Relaxed structures from a DFT study of interstitial H near the interface of amorphous HfO2 on amorphous InGaZnO4

They can include metastable forms and reference structures, such as a clean host or a free molecule. Learned potentials proposed many of the starting structures, and made any amorphous part.

A periodic cell (Ga40HHf80In40O320Zn40, charge +1), relaxed in HSE06:
521
Lattice="11 11 0 -11 11 0 0 0 26.3517" pbc="T T T"
O -4.969 8.378 0.105
O 6.067 8.407 0.113
O -3.16 12.017 0.053
O 7.875 12.042 0.063
In -9.249 9.303 0.226
In 1.728 9.322 0.238
O 4.505 16.579 0.326
O 4.379 5.727 0.432
O -5.845 11.06 0.474
O 5.184 11.089 0.469
Ga 0.895 4.343 0.724
O -7.578 8.182 0.679
O 3.439 8.281 0.664
Ga 0.923 15.324 0.733
In -1.538 13.168 0.847
In -1.492 2.182 0.869
O -0.592 5.62 0.89
Zn -5.776 13.004 0.999
Zn 5.248 13.027 1.004
O -0.544 16.622 0.961
O 0.196 7.99 1.123
O 0.27 18.977 1.137
O -3.351 9.748 1.514
O 7.662 9.774 1.531
Zn -4.003 7.528 1.6
Zn 7.004 7.511 1.607
O -3.82 5.429 1.696
O -3.801 16.424 1.707
In -6.212 9.538 1.803
In 4.845 9.563 1.803
O -10.253 10.297 1.846
O 0.751 10.31 1.844
In -1.294 9.561 1.854
In -9.122 12.039 1.877
In 1.9 12.044 1.908
O 1.932 16.431 1.941
In -1.289 20.587 1.858
O 0.815 2.867 2.011
O 1.854 5.386 1.983
In 3.79 17.449 2.002
Zn -3.751 11.564 2.052
Zn 7.275 11.597 2.064
O 0.901 13.917 2.061
Ga -1.997 5.515 2.209
In 3.643 6.605 2.202
O -7.351 13.116 2.21
O 3.677 13.146 2.211
O -2.209 7.447 2.316
O -4.374 13.415 2.345
Ga -2.003 16.503 2.268
O -2.172 18.455 2.318
O 6.626 13.437 2.369
Ga 0.615 17.691 2.4
Ga 0.644 6.774 2.459
O -1.755 3.671 2.625
O -1.754 11.881 2.628
O 9.262 11.88 2.645
O -1.748 14.655 2.631
O -5.689 7.72 2.769
O 5.367 7.753 2.777
O -7.845 10.391 2.845
O 3.21 10.444 2.811
Zn 2.936 3.752 2.904
Zn -4.824 15.202 2.908
Zn 2.933 14.731 2.956
Zn 6.204 15.228 2.958
O 1.976 7.836 3.112
O 1.872 18.821 3.257
O -5.172 10.827 3.379
O 5.859 10.848 3.388
O 4.485 4.88 3.453
O 4.485 15.931 3.475
O -0.541 5.933 3.634
Ga 1.638 9.625 3.558
Ga -9.493 9.708 3.628
Zn -6.805 11.884 3.718
Zn 4.239 11.916 3.714
O -0.518 16.912 3.659
In 0.108 3.869 3.792
Zn -2.866 13.438 3.817
Zn 8.137 13.481 3.837
In 0.088 14.831 3.82
O -0.729 9.307 3.916
O -0.651 20.337 3.928
H 2.414 18.432 4.005
O -9.798 11.631 4.115
O 1.214 11.616 4.088
O -3.383 6.019 4.534
In -1.912 7.609 4.51
O -3.311 17.011 4.533
In -1.86 18.622 4.517
O 1.993 4.013 4.598
In -0.814 11.373 4.583
In 10.165 11.432 4.609
O 1.976 15.068 4.609
In -5.269 7.227 4.739
In 5.809 7.213 4.745
Ga -4.172 10.395 4.833
Ga 6.837 10.396 4.845
O 3.694 6.864 4.922
O -3.753 8.66 4.959
O 7.31 8.672 4.969
O -4.231 14.296 5.01
O 6.737 14.321 5.018
O 3.51 17.933 4.978
O -0.804 2.665 5.191
O -2.836 11.682 5.218
O 8.151 11.71 5.231
O -0.791 13.629 5.214
O 2.062 9.448 5.412
O -7.264 12.667 5.409
O 3.725 12.7 5.39
In 3.628 4.874 5.532
O -8.992 9.435 5.473
In 3.58 15.908 5.572
Ga -3.787 4.858 5.891
Ga -3.737 15.83 5.88
Ga 3.001 8.037 6.107
In -9.001 11.64 6.117
In 2.005 11.614 6.085
Zn -5.572 13.173 6.05
Zn 5.408 13.172 6.064
O -5.426 5.689 6.265
Ga -8.015 8.102 6.29
O -5.026 11.101 6.318
O 5.966 11.097 6.322
O -5.356 16.641 6.286
O -1.113 7.511 6.456
O -0.048 10.742 6.486
O -1.072 18.51 6.462
O -0.073 21.785 6.504
O -6.237 8.497 6.728
O 4.752 8.487 6.705
Zn 0.371 8.79 6.753
Zn 0.346 19.834 6.797
Ga -0.381 3.066 6.944
Ga -0.367 14.051 6.96
Ga -3.265 11.986 7.081
Ga 7.715 11.991 7.093
O 1.808 7.431 7.345
O 0.037 4.78 7.43
O -2.723 4.922 7.396
O 0.065 15.769 7.436
O -2.675 15.9 7.39
O 3.289 4.535 7.549
Ga -6.119 10.181 7.477
Ga 4.863 10.154 7.466
O 1.804 18.471 7.506
O 0.988 1.944 7.604
Ga -1.275 6.107 7.585
O 0.993 12.917 7.604
O 3.278 15.547 7.581
Ga -1.247 17.098 7.586
Zn 5.541 6.976 7.725
O -7.883 10.676 7.697
O 3.121 10.71 7.696
O -4.53 13.259 7.69
O 6.455 13.268 7.693
O -1.825 2.19 7.766
Zn -5.448 6.984 7.751
O -1.814 13.172 7.771
Zn 1.727 5.619 8.072
O -2.557 10.593 8.055
O 8.434 10.61 8.074
Zn 1.717 16.619 8.146
In -0.619 11.377 8.427
In 10.364 11.41 8.449
O -3.822 7.303 8.704
O 7.171 7.302 8.69
O 0.582 9.529 8.828
O 0.561 20.563 8.844
In -3.223 3.476 8.927
In -3.211 14.469 8.924
O -5.255 10.436 9.041
O 5.734 10.425 9.03
Zn 2.011 2.282 9.17
Ga 4.188 4.55 9.246
Zn 2.019 13.26 9.168
O 4.495 6.448 9.253
O -0.779 6.673 9.327
In -3.452 9.216 9.275
In 7.535 9.211 9.27
Ga -8.651 10.001 9.271
Ga 2.358 10.001 9.252
Ga 4.186 15.551 9.277
O 4.494 17.457 9.267
O -0.768 17.67 9.331
Zn -5.508 12.414 9.457
Zn 5.483 12.398 9.453
O -7.08 13.701 9.54
O 3.923 13.698 9.548
O -7.382 8.921 10.02
O 3.614 8.91 10.01
O -4.906 15.494 9.989
O 6.087 15.503 10.001
O 2.382 5.404 10.096
Ga -0.119 8.329 10.062
O 2.393 16.404 10.13
Ga -0.124 19.334 10.063
O -8.869 11.485 10.273
O 2.14 11.472 10.275
O -3.832 12.972 10.286
O 7.155 12.975 10.282
O -0.917 11.904 10.386
O 10.069 11.928 10.407
In 6.311 6.61 10.545
Ga 3.14 7.14 10.541
O -2.023 3.976 10.613
In -4.688 6.619 10.562
O -1.739 9.026 10.596
O -2.014 14.97 10.613
Ga 3.141 18.152 10.552
O -1.747 20.024 10.594
Ga -1.4 5.698 10.786
Ga -1.398 16.695 10.788
O 1.339 2.767 10.949
O 1.351 13.76 10.95
O 1.372 7.899 11.063
O -4.536 8.793 11.083
O 6.46 8.784 11.08
Ga 4.891 9.841 11.112
Ga -6.102 9.857 11.114
O 1.372 18.912 11.062
O -5.988 11.684 11.295
O 5.016 11.668 11.296
In -2.673 11.7 11.376
In 8.302 11.696 11.377
Ga 1.688 4.423 11.628
O -2.843 6.451 11.616
Zn -10.37 11.623 11.559
Zn 0.634 11.62 11.553
In -7.636 12.861 11.572
In 3.371 12.852 11.573
Ga 1.691 15.41 11.65
O -2.846 17.446 11.611
Zn -4.221 14.381 11.695
Zn 6.778 14.384 11.698
O -0.021 5.215 11.899
O -6.47 6.745 11.874
O 4.529 6.736 11.862
O -0.021 16.212 11.904
O 3.469 3.93 12.149
O 3.479 14.921 12.159
In -1.146 3.255 12.474
In -2.421 8.465 12.541
In -1.148 14.26 12.483
In -2.43 19.46 12.536
O 0.28 9.958 12.563
O 0.273 20.957 12.56
O -6.769 9.433 12.795
O 4.226 9.419 12.795
Ga 4.451 5.232 12.886
O -3.071 13.19 12.896
O 7.924 13.189 12.894
Ga 4.45 16.235 12.889
Ga 1.038 8.33 12.951
O -2.924 10.524 13.008
O 8.062 10.519 13.008
Ga 1.034 19.331 12.954
O -0.236 1.576 13.192
O -0.233 12.576 13.185
O -4.826 15.542 13.151
O 6.177 15.55 13.151
O -0.626 7.493 13.349
O -8.379 12.031 13.315
O 2.629 12.029 13.32
O -0.629 18.493 13.35
O 1.995 6.708 13.44
O 1.993 17.708 13.441
Zn -5.476 8.289 13.506
Zn 5.526 8.286 13.511
O 1.145 3.926 13.591
O 1.149 14.928 13.594
Zn -3.252 5.821 13.728
Zn -3.259 16.812 13.727
O -3.773 7.658 13.835
O 7.226 7.651 13.836
O -1.624 4.622 13.989
Zn -0.719 10.735 13.956
Zn 10.278 10.733 13.955
O -1.624 15.624 13.997
Hf 0.216 5.739 14.124
Zn -7.748 10.338 14.146
Zn 3.253 10.335 14.146
Hf 0.211 16.742 14.13
Hf 1.417 2.133 14.465
Hf 1.42 13.13 14.466
Hf -3.578 11.983 14.63
Hf 7.417 11.977 14.627
O 4.25 5.527 14.713
O 1.839 8.864 14.737
O 4.248 16.526 14.715
O 1.835 19.864 14.737
O -5.346 13.271 15.081
O 5.653 13.264 15.069
Hf 2.981 7.151 15.258
O -6.292 8.219 15.328
O 4.713 8.213 15.337
Hf 2.979 18.152 15.258
O -2.036 10.9 15.385
O 8.961 10.894 15.381
Hf -5.341 15.249 15.407
Hf 5.665 15.244 15.39
O -10.341 11.32 15.515
O 0.662 11.322 15.514
O -3.664 5.211 15.684
O -4.913 10.841 15.72
O 6.088 10.834 15.721
O -2.564 13.366 15.726
O 8.432 13.362 15.721
O -3.664 16.203 15.683
O 1.641 5.68 15.813
O -8.131 13.621 15.845
O 2.869 13.622 15.843
O 1.636 16.685 15.817
O 0.088 2.789 15.937
O -0.801 6.018 15.911
O 0.094 13.793 15.938
O -0.805 17.018 15.919
O -7.66 10.748 16.053
O 3.342 10.746 16.055
Hf -1.813 4.274 16.191
Hf -1.819 15.278 16.203
Hf -6.48 12.266 16.523
Hf 4.522 12.266 16.519
Hf -1.005 1.156 16.575
Hf -0.999 12.161 16.578
Hf -9.692 9.739 16.713
Hf 1.315 9.739 16.711
Hf -5.157 9.043 16.775
Hf 5.845 9.039 16.783
O 7.52 8.049 16.946
O -3.48 8.055 16.93
O 2.405 7.859 17.131
O -0.188 8.262 17.13
O 2.404 18.863 17.132
O -0.191 19.259 17.143
O -5.617 15.284 17.343
O 5.38 15.27 17.321
Hf 0.603 6.412 17.436
Hf 0.599 17.408 17.445
Hf 1.761 3.346 17.481
Hf 1.762 14.344 17.481
O -0.114 4.341 17.645
O -0.118 15.337 17.655
O -0.52 10.604 17.817
O 10.477 10.603 17.82
O -5.898 7.411 17.903
O 5.101 7.407 17.921
O -2.685 4.614 17.958
O -5.156 12.468 18.041
O 5.849 12.457 18.035
O -2.689 15.618 17.974
Hf -4.24 6.111 18.133
Hf -1.95 8.758 18.132
Hf -1.952 19.749 18.147
Hf -4.252 17.106 18.167
O -1.662 1.975 18.308
O -8.745 10.262 18.349
O -1.659 12.977 18.312
O -7.532 13.277 18.259
O 3.474 13.271 18.251
O 2.26 10.252 18.354
O 2.109 5.141 18.543
O -5.9 9.92 18.515
O 5.108 9.915 18.525
O 2.103 16.144 18.544
O -3.037 10.401 18.563
O 7.966 10.398 18.571
O 1.03 1.984 18.67
O 1.037 12.972 18.659
Hf -7.457 8.496 18.999
Hf 3.552 8.494 19.016
Hf 5.228 14.205 19.129
O -2.86 7.178 19.184
Hf -5.787 14.207 19.153
O -2.87 18.178 19.211
Hf -1.163 3.771 19.298
O -0.397 6.124 19.318
Hf -1.169 14.774 19.312
O -0.409 17.118 19.331
Hf -1.326 11.408 19.647
Hf 9.671 11.412 19.647
O -5.157 5.286 19.672
O 1.679 7.761 19.687
Hf -4.69 11.248 19.741
Hf 6.317 11.243 19.747
Hf -8.447 11.838 19.679
Hf 2.558 11.833 19.672
O -5.155 16.281 19.712
O 1.667 18.762 19.684
O -1.005 8.956 19.964
O -1.011 19.947 19.98
O -4.167 13.49 20.169
O 6.839 13.486 20.162
Hf 1.392 5.759 20.365
O -6.451 12.264 20.369
O 4.557 12.256 20.364
Hf 1.386 16.759 20.369
O -2.354 4.766 20.533
O -6.735 7.587 20.641
O -8.016 9.909 20.61
O 2.997 9.912 20.616
O -10.483 11.167 20.615
O 0.524 11.168 20.615
O -2.353 15.763 20.567
O 0.429 4.027 20.719
O 4.27 7.589 20.669
O 0.433 15.021 20.724
O -1.312 2.202 20.77
O -1.299 13.191 20.772
O -6.823 14.82 20.8
O 4.17 14.817 20.754
Hf -1.724 6.678 20.893
O -2.894 11.162 20.921
O 8.114 11.159 20.93
Hf -1.735 17.678 20.92
Hf 0.812 9.114 21.031
Hf 0.804 20.114 21.037
O -5.013 9.913 21.435
O -8.73 12.991 21.384
O 2.278 12.987 21.378
O 5.995 9.915 21.451
Hf 4.693 16.701 21.548
Hf 4.684 5.71 21.599
Hf -3.454 3.522 21.725
O 0.179 7.025 21.738
Hf -3.484 14.531 21.738
O -3.071 7.825 21.84
O 0.175 18.012 21.753
Hf 0.382 2.235 21.868
Hf 0.391 13.226 21.868
O -3.084 18.816 21.871
O 2.557 5.915 21.98
O 2.559 16.917 21.976
O -4.464 5.202 22.242
Hf -6.817 9.209 22.227
Hf 4.193 9.212 22.25
Hf -6.883 13.318 22.318
Hf 4.139 13.308 22.281
O -4.476 16.201 22.298
Hf -3.102 9.771 22.383
Hf 7.91 9.767 22.398
O 2.089 8.676 22.603
O -0.932 9.553 22.573
O 2.085 19.665 22.603
O -0.92 20.546 22.582
O -2.011 5.638 22.845
O -6.976 11.202 22.834
O 4.032 11.217 22.841
O -4.85 13.399 22.878
O 6.17 13.404 22.865
O -2.025 16.651 22.889
O -5.915 7.376 23.064
O 5.108 7.38 23.1
O 4.157 4.271 23.219
O 4.173 15.266 23.151
O -2.308 2.917 23.285
O -2.33 13.92 23.283
Hf 1.549 6.947 23.437
Hf 1.549 17.937 23.441
O 0.603 0.814 23.453
O 0.392 3.385 23.526
Hf -3.701 6.704 23.523
O 0.609 11.81 23.457
O 0.376 14.377 23.535
Hf -3.731 17.715 23.572
O -2.505 11.105 24.009
O 8.52 11.099 24.026
O -3.75 8.737 24.105
O 7.293 8.742 24.132
O -7.753 13.089 24.295
O 3.273 13.133 24.284
Hf -1.315 4.431 24.367
Hf -0.612 10.414 24.366
Hf 10.406 10.417 24.374
Hf -1.307 15.417 24.362
O -7.035 9.236 24.504
O 3.978 9.265 24.507
O 0.119 6.02 24.597
O -4.897 11.287 24.574
O 6.128 11.287 24.567
Hf -3.72 12.978 24.58
Hf 7.294 12.993 24.584
O 0.117 17.013 24.622
O 2.975 6.336 24.69
O 2.98 17.301 24.695
O -5.044 5.831 24.814
O 0.62 8.642 24.894
Hf -6.89 11.216 24.853
Hf 4.132 11.237 24.861
O -5.082 16.838 24.902
O 0.625 19.622 24.898
Hf 1.191 2.075 24.99
Hf 1.186 13.054 25.007
Hf 3.997 15.265 25.098
Hf 4.008 4.359 25.181
O -2.465 6.32 25.237
Hf -6.373 7.383 25.218
Hf 4.594 7.42 25.319
O -2.468 17.308 25.297
O -2.759 3.59 25.648
O 5.577 14.018 25.694
O -5.434 14.061 25.737
O -2.74 14.555 25.66
Hf -3.737 9.994 25.774
Hf 7.287 10.017 25.786
O -0.209 0.828 25.921
O -0.249 3.357 25.942
Hf -0.823 7.279 25.853
O -1.703 9.239 25.882
O -0.238 11.825 25.913
Hf -0.815 18.276 25.882
O -1.671 20.24 25.922
O 2.27 3.683 26.006
O -0.243 14.351 25.976
O 2.266 14.668 25.991
O -8.625 11.342 26.117
O 2.37 11.39 26.106
Zn -4.181 4.821 26.245
Zn -4.122 15.817 26.253
